Relaxed structures from a DFT study of the reaction NH2* + H* → NH3(g) (recombinative desorption) at two neighbouring top atoms (Ga-NH2 and Ga-H) on otherwise H-covered GaN(0001), with one Mg atom in the nearest like top site that isn't bonded to the site

They can include metastable forms and reference structures, such as a clean host or a free molecule. Learned potentials proposed many of the starting structures, and made any amorphous part.

A slab (B3F9Ga47H19MgN49), relaxed in r2SCAN+rVV10 with the first 45 atoms held:
128
Lattice="11.0051 0 0 -5.5026 9.5307 0 0 0 25" pbc="T T F"
F 3.091 1.156 6
F 8.459 2.099 6
F -0.544 3.099 6
F -2.412 4.332 6
F 2.956 5.276 6
F 4.958 6.276 6
F 3.091 7.509 6
F -2.546 8.453 6
F -0.544 9.453 6
B 3.668 0 6.457
B -1.834 3.177 6.457
B 3.668 6.354 6.457
H 9.171 0 6.987
H 0.917 1.588 6.987
H 6.42 1.588 6.987
H 3.668 3.177 6.987
H 0.917 4.765 6.987
H 6.42 4.765 6.987
H -1.834 6.354 6.987
H -4.585 7.942 6.987
H 0.917 7.942 6.987
N 3.668 0 7.997
N 9.171 0 7.997
N 0.917 1.588 7.997
N 6.42 1.588 7.997
N -1.834 3.177 7.997
N 3.668 3.177 7.997
N 0.917 4.765 7.997
N 6.42 4.765 7.997
N -1.834 6.354 7.997
N 3.668 6.354 7.997
N -4.585 7.942 7.997
N 0.917 7.942 7.997
Ga 1.834 0 8.635
Ga 7.337 0 8.635
Ga -0.917 1.588 8.635
Ga 4.586 1.588 8.635
Ga 1.834 3.177 8.635
Ga 7.337 3.177 8.635
Ga -0.917 4.765 8.635
Ga 4.585 4.765 8.635
Ga -3.668 6.354 8.635
Ga 1.834 6.354 8.635
Ga -0.917 7.942 8.635
Ga 4.585 7.942 8.635
N 1.819 0.003 10.575
N 7.34 0.002 10.565
N 4.59 1.591 10.582
N 10.089 1.584 10.579
N 1.83 3.179 10.566
N 7.335 3.179 10.574
N -0.911 4.764 10.576
N 4.59 4.765 10.58
N -3.666 6.352 10.566
N 1.827 6.351 10.586
N -0.909 7.929 10.576
N 4.58 7.949 10.582
Ga 9.169 0.009 11.245
Ga 0.91 1.597 11.236
Ga 6.433 1.592 11.233
Ga -1.834 3.175 11.232
Ga 3.663 3.181 11.217
Ga 0.913 4.762 11.243
Ga 6.425 4.761 11.232
Ga -1.83 6.341 11.227
Ga 3.666 6.355 11.227
Ga 6.414 7.938 11.217
Ga 0.925 7.95 11.229
Ga -1.841 9.518 11.198
N 6.413 7.934 13.149
N -1.851 9.499 13.144
N 9.164 0.019 13.183
N 0.916 1.613 13.175
N 6.443 1.6 13.164
N -1.832 3.179 13.173
N 3.662 3.186 13.15
N 0.918 4.756 13.185
N 6.433 4.771 13.166
N -1.83 6.33 13.159
N 3.665 6.358 13.196
N 0.932 7.964 13.168
Ga 4.594 1.585 13.73
Ga 1.79 0.003 13.777
Ga 4.611 4.746 13.793
Ga -3.659 6.36 13.838
Ga 1.8 6.36 13.812
Ga -0.9 7.903 13.778
Ga 4.594 7.98 13.81
Ga 7.338 0.026 13.91
Ga -0.918 1.605 13.866
Ga 1.848 3.182 13.88
Ga 7.35 3.189 13.88
Ga -0.917 4.751 13.869
N 4.503 1.537 15.617
N -3.646 6.39 15.743
N -0.9 7.903 15.733
N -3.728 9.512 15.734
N 7.339 0.022 15.823
N -0.9 1.599 15.783
N 1.875 3.187 15.825
N 7.372 3.27 15.786
N -0.886 4.768 15.787
N 4.604 4.756 15.768
N 1.804 6.37 15.776
N 4.596 7.961 15.768
Ga 3.659 6.358 16.037
Ga -1.875 9.484 15.959
Ga 3.735 3.11 16.408
Ga 9.149 0.025 16.528
Ga 0.911 1.589 16.525
Ga -1.833 3.174 16.526
Ga 0.918 4.75 16.55
Ga 6.464 4.816 16.507
Ga -1.836 6.327 16.514
Ga 6.419 7.918 16.52
Ga 0.917 7.986 16.52
Mg 6.286 1.693 16.597
N 4.754 2.657 18.024
H 1.021 1.54 18.073
H 9.16 3.151 18.08
H 0.999 4.797 18.098
H 6.409 4.953 18.054
H -1.837 6.401 18.06
H -4.583 7.953 18.066
H 0.838 7.973 18.074
H 3.696 9.511 18.081
H 4.251 1.986 18.602
H 4.993 3.421 18.649

A slab (B3F9Ga47H16MgN48, net moment 1 μB), relaxed in r2SCAN+rVV10 with the first 45 atoms held:
124
Lattice="11.0051 0 0 -5.5026 9.5307 0 0 0 25" pbc="T T F"
F 3.091 1.156 6
F 8.459 2.099 6
F -0.544 3.099 6
F -2.412 4.332 6
F 2.956 5.276 6
F 4.958 6.276 6
F 3.091 7.509 6
F -2.546 8.453 6
F -0.544 9.453 6
B 3.668 0 6.457
B -1.834 3.177 6.457
B 3.668 6.354 6.457
H 9.171 0 6.987
H 0.917 1.588 6.987
H 6.42 1.588 6.987
H 3.668 3.177 6.987
H 0.917 4.765 6.987
H 6.42 4.765 6.987
H -1.834 6.354 6.987
H -4.585 7.942 6.987
H 0.917 7.942 6.987
N 3.668 0 7.997
N 9.171 0 7.997
N 0.917 1.588 7.997
N 6.42 1.588 7.997
N -1.834 3.177 7.997
N 3.668 3.177 7.997
N 0.917 4.765 7.997
N 6.42 4.765 7.997
N -1.834 6.354 7.997
N 3.668 6.354 7.997
N -4.585 7.942 7.997
N 0.917 7.942 7.997
Ga 1.834 0 8.635
Ga 7.337 0 8.635
Ga -0.917 1.588 8.635
Ga 4.586 1.588 8.635
Ga 1.834 3.177 8.635
Ga 7.337 3.177 8.635
Ga -0.917 4.765 8.635
Ga 4.585 4.765 8.635
Ga -3.668 6.354 8.635
Ga 1.834 6.354 8.635
Ga -0.917 7.942 8.635
Ga 4.585 7.942 8.635
N 1.828 -0.001 10.579
N 7.334 0.002 10.568
N -0.914 1.585 10.578
N 4.595 1.594 10.585
N 1.833 3.174 10.577
N 7.331 3.174 10.576
N -0.919 4.775 10.571
N 4.589 4.762 10.586
N -3.664 6.353 10.564
N 1.828 6.357 10.578
N -0.915 7.933 10.572
N 4.589 7.946 10.578
Ga 9.167 0.001 11.222
Ga 0.911 1.579 11.231
Ga -1.835 3.184 11.216
Ga 3.672 3.173 11.223
Ga 0.904 4.773 11.215
Ga 6.432 4.765 11.226
Ga -1.833 6.355 11.244
Ga 3.664 6.36 11.217
Ga -4.582 7.935 11.223
Ga 0.91 7.947 11.231
Ga -1.83 9.523 11.207
Ga 6.43 1.591 11.251
N 9.167 -0.001 13.153
N 0.91 1.579 13.192
N 6.439 1.585 13.198
N -1.834 3.191 13.153
N 3.667 3.174 13.188
N 0.897 4.774 13.151
N 6.437 4.773 13.16
N -1.838 6.353 13.175
N 3.662 6.367 13.185
N -4.575 7.929 13.157
N 0.906 7.946 13.16
N -1.828 9.516 13.151
Ga 4.623 4.776 13.749
Ga 4.6 1.548 13.801
Ga 10.037 1.597 13.799
Ga 1.803 3.204 13.751
Ga 1.789 6.36 13.802
Ga 4.612 7.979 13.801
Ga -3.645 9.492 13.798
Ga 7.356 3.199 13.866
Ga -0.932 4.771 13.863
Ga -3.657 6.352 13.868
Ga -0.918 7.931 13.856
Ga 1.846 9.501 13.866
N 4.53 1.576 15.764
N 10.056 1.587 15.753
N 1.794 3.192 15.759
N 7.387 3.259 15.771
N -0.896 4.779 15.777
N 4.592 4.772 15.759
N 1.805 6.328 15.758
N -3.667 6.367 15.781
N -0.914 7.941 15.775
N 4.619 7.949 15.758
N 1.889 9.439 15.768
N -3.678 9.494 15.761
Ga 0.89 1.555 16.034
Ga 3.65 3.169 16.028
Ga 3.647 6.383 16.028
Mg 6.462 1.582 16.306
Ga -1.829 3.219 16.511
Ga 0.876 4.787 16.536
Ga 6.478 4.78 16.517
Ga -1.831 6.359 16.519
Ga 6.433 7.906 16.536
Ga 0.909 7.95 16.513
Ga -1.836 9.51 16.511
Ga 3.66 9.512 16.512
H 9.231 0 18.064
H -1.789 3.13 18.063
H 1.018 4.716 18.078
H 6.3 4.745 18.064
H -1.836 6.341 18.07
H 0.943 7.898 18.067
H 6.383 7.969 18.082
